Relaxed surfaces of ScOsPb2O6 (R3)

Miller indices refer to the conventional cell with roughly a = 5.4 Å, c = 19.2 Å. A slab's termination, or an adsorbate's site, needn't be the most stable one. Unless it was free, the lattice is the bulk crystal's, which may come from another functional.

A (0001) slab (24 O, 4 Os, 8 Pb and 4 Sc atoms), relaxed in r2SCAN with the first 16 atoms held:
40
Lattice="5.3284 0 0 -0.0017 9.234 0 0 0 26.2221" pbc="T T F"
O 3.527 0.192 10.795
O 1.016 1.464 10.797
O 3.372 3.005 10.797
O 0.862 4.809 10.795
O 3.68 6.081 10.797
O 0.707 7.622 10.797
Pb 5.303 3.094 11.935
Pb 2.638 7.711 11.935
Pb 2.634 1.559 14.287
Pb 5.298 6.176 14.287
O 4.568 1.473 15.431
O 1.742 3.275 15.432
O 4.258 4.541 15.431
O 1.903 6.09 15.431
O 4.405 7.892 15.432
O 1.593 9.158 15.431
Pb 5.304 3.093 7.455
Pb 2.639 7.71 7.455
O 1.756 0.182 8.601
O 4.27 1.471 8.599
O 1.897 3.008 8.6
O 4.419 4.799 8.601
O 1.605 6.088 8.599
O 4.56 7.625 8.6
Sc 5.304 0.015 9.692
Os 2.64 1.554 9.697
Sc 2.639 4.632 9.692
Os 5.303 6.171 9.697
Os 5.298 0.019 16.529
Sc 5.297 3.097 16.538
Os 2.633 4.636 16.529
Sc 2.632 7.714 16.538
O 0.713 1.47 17.629
O 3.515 3.264 17.627
O 1.004 4.554 17.629
O 3.376 6.087 17.629
O 0.85 7.881 17.627
O 3.667 9.171 17.629
Pb 2.633 1.558 18.772
Pb 5.297 6.175 18.772
